Relaxed crystal structures

Sm3AgSiS7 (P63), relaxed in r2SCAN:
{"group": "P6_3", "cell": {"a": 10.212, "c": 5.709}, "sites": [["Ag", "2a", 0, 0, 0], ["Sm", "6c", 0.1242, 0.3599, 0.4528], ["Si", "2b", "1/3", "2/3", 0.8624], ["S", "2b", "1/3", "2/3", 0.2302], ["S", "6c", 0.0927, 0.2695, 0.9693], ["S", "6c", 0.114, 0.5899, 0.7157]]}

Ag2S (Cmcm), relaxed in r2SCAN:
{"group": "Cmcm", "cell": {"a": 4.761, "b": 6.962, "c": 7.378}, "sites": [["Ag", "4a", 0, 0, 0], ["Ag", "4c", 0, 0.3868, 0.25], ["S", "4c", 0, 0.7749, 0.25]]}

Ag2HgS2 (P21/c), relaxed in r2SCAN:
{"group": "P2_1/c", "cell": {"a": 4.126, "b": 7.927, "c": 6.725, "beta": 109.37}, "sites": [["Hg", "2a", 0, 0, 0], ["Ag", "4e", 0.3811, 0.351, 0.0958], ["S", "4e", 0.8098, 0.1266, 0.2648]]}

Ag4SeS (Amm2), relaxed in r2SCAN:
{"group": "Amm2", "cell": {"a": 7.3, "b": 4.846, "c": 7.17}, "sites": [["Ag", "4c", 0.2424, 0, 0], ["Ag", "2a", 0, 0, 0.3784], ["Ag", "2b", 0.5, 0, 0.6175], ["S", "2a", 0, 0, 0.7686], ["Se", "2b", 0.5, 0, 0.2383]]}

PtSiS (Pca21), relaxed in r2SCAN:
{"group": "Pca2_1", "cell": {"a": 5.799, "b": 5.886, "c": 5.746}, "sites": [["Pt", "4a", -0.0119, 0.2617, 0], ["Si", "4a", 0.3925, 0.6322, 0.3893], ["S", "4a", 0.6112, 0.8592, 0.6032]]}

PdSiS (Pca21), relaxed in r2SCAN:
{"group": "Pca2_1", "cell": {"a": 5.802, "b": 5.929, "c": 5.735}, "sites": [["Pd", "4a", -0.0126, 0.2603, 0], ["Si", "4a", 0.3976, 0.6325, 0.3946], ["S", "4a", 0.6123, 0.8585, 0.603]]}

PtSiS (Pbca), relaxed in r2SCAN:
{"group": "Pbca", "cell": {"a": 5.802, "b": 5.831, "c": 11.789}, "sites": [["Pt", "8c", 0.0131, 0.1978, 0.1216], ["Si", "8c", 0.3888, 0.3179, 0.0687], ["S", "8c", 0.6127, 0.0999, 0.1749]]}

PtSiS (P21/c), relaxed in r2SCAN:
{"group": "P2_1/c", "cell": {"a": 6.021, "b": 5.795, "c": 5.887, "beta": 100.68}, "sites": [["Pt", "4e", 0.2386, 0.0129, 0.2508], ["Si", "4e", 0.1404, 0.39, 0.3536], ["S", "4e", 0.3428, 0.6166, 0.1672]]}

IrSiS (P21/c), relaxed in r2SCAN:
{"group": "P2_1/c", "cell": {"a": 5.821, "b": 5.864, "c": 5.884, "beta": 110.02}, "sites": [["Ir", "4e", 0.275, 0.0038, 0.299], ["Si", "4e", 0.1441, 0.3748, 0.3802], ["S", "4e", 0.3376, 0.62, 0.1973]]}

IrSiS (P21/c), relaxed in r2SCAN:
{"group": "P2_1/c", "cell": {"a": 5.861, "b": 5.896, "c": 5.955, "beta": 111.6}, "sites": [["Ir", "4e", 0.2717, -0.0051, 0.2921], ["S", "4e", 0.1608, 0.3874, 0.3645], ["Si", "4e", 0.3394, 0.6304, 0.1837]]}

AgTaS3 (Pnma), relaxed in r2SCAN:
{"group": "Pnma", "cell": {"a": 10.291, "b": 3.463, "c": 13.166}, "sites": [["Ta", "4c", 0.097, 0.25, 0.1352], ["Ag", "4c", 0.929, 0.75, 0.2932], ["S", "4c", 0.9315, 0.75, 0.098], ["S", "4c", 0.2516, 0.75, 0.0841], ["S", "4c", 0.1167, 0.25, 0.3043]]}

PtSiS (Pc), relaxed in r2SCAN:
{"group": "Pc", "cell": {"a": 11.887, "b": 5.799, "c": 5.801, "beta": 95.35}, "sites": [["Pt", "2a", 0.12, 0.7629, 0.229], ["Pt", "2a", 0.3847, 0.738, 0.6592], ["Pt", "2a", 0.6201, 0.762, 0.2108], ["Pt", "2a", 0.8794, 0.7371, 0.7754], ["Si", "2a", 0.0694, 0.1397, 0.337], ["Si", "2a", 0.4354, 0.3568, 0.5575], ["Si", "2a", 0.5689, 0.1426, 0.0896], ["Si", "2a", 0.9312, 0.3609, 0.6664], ["S", "2a", 0.1746, 0.3661, 0.1387], ["S", "2a", 0.3265, 0.1347, 0.7558], ["S", "2a", 0.6788, 0.362, 0.3264], ["S", "2a", 0.8236, 0.1376, 0.8623]]}

PtSiS (Pc), relaxed in r2SCANh:
{"group": "Pc", "cell": {"a": 11.85, "b": 5.777, "c": 5.789, "beta": 95.34}, "sites": [["Pt", "2a", 0.12, 0.7623, 0.229], ["Pt", "2a", 0.3839, 0.7388, 0.6586], ["Pt", "2a", 0.6201, 0.7613, 0.2104], ["Pt", "2a", 0.8786, 0.7377, 0.7748], ["Si", "2a", 0.0688, 0.1396, 0.3372], ["Si", "2a", 0.4353, 0.3569, 0.5568], ["Si", "2a", 0.5683, 0.1424, 0.089], ["Si", "2a", 0.931, 0.3609, 0.6655], ["S", "2a", 0.1741, 0.3658, 0.138], ["S", "2a", 0.3262, 0.1352, 0.7562], ["S", "2a", 0.6783, 0.3617, 0.3268], ["S", "2a", 0.8231, 0.1379, 0.8624]]}

PtSiS (P21/c), relaxed in r2SCANh:
{"group": "P2_1/c", "cell": {"a": 5.787, "b": 5.863, "c": 11.628, "beta": 89.59}, "sites": [["Pt", "4e", 0.0093, 0.1993, 0.1305], ["Pt", "4e", 0.5133, 0.6861, 0.1253], ["Si", "4e", 0.3867, 0.3194, 0.0729], ["S", "4e", 0.1215, 0.8034, 0.074], ["S", "4e", 0.6115, 0.0889, 0.1745], ["Si", "4e", 0.8952, 0.5827, 0.1783]]}

PtSiS (P21), relaxed in r2SCANh:
{"group": "P2_1", "cell": {"a": 11.653, "b": 5.788, "c": 5.872, "beta": 95.11}, "sites": [["Pt", "2a", 0.0019, 0.7527, 0.2561], ["Pt", "2a", 0.2499, 0.7278, 0.6859], ["Pt", "2a", 0.2552, 0.2297, 0.2041], ["Pt", "2a", 0.5031, 0.75, 0.2432], ["Si", "2a", 0.9477, 0.1287, 0.3663], ["S", "2a", 0.047, 0.358, 0.1562], ["S", "2a", 0.2011, 0.1209, 0.7985], ["Si", "2a", 0.3051, 0.3446, 0.5946], ["Si", "2a", 0.199, 0.8528, 0.3108], ["S", "2a", 0.3011, 0.6274, 0.0985], ["Si", "2a", 0.4476, 0.1331, 0.1303], ["S", "2a", 0.5525, 0.3544, 0.3721]]}

PtSiS (P21), relaxed in r2SCAN:
{"group": "P2_1", "cell": {"a": 11.744, "b": 5.755, "c": 5.952, "beta": 98.06}, "sites": [["Pt", "2a", -0.0048, 0.7581, 0.2586], ["Pt", "2a", 0.2476, 0.7596, 0.6834], ["Pt", "2a", 0.2579, 0.2588, 0.1636], ["Pt", "2a", 0.4933, 0.76, 0.2342], ["Si", "2a", 0.9502, 0.1431, 0.3581], ["S", "2a", 0.0485, 0.3674, 0.1525], ["Si", "2a", 0.2002, 0.1443, 0.7819], ["S", "2a", 0.3038, 0.3638, 0.5828], ["S", "2a", 0.2016, 0.8671, 0.2765], ["Si", "2a", 0.3026, 0.6479, 0.0693], ["Si", "2a", 0.4471, 0.1491, 0.1162], ["S", "2a", 0.5526, 0.3636, 0.3733]]}
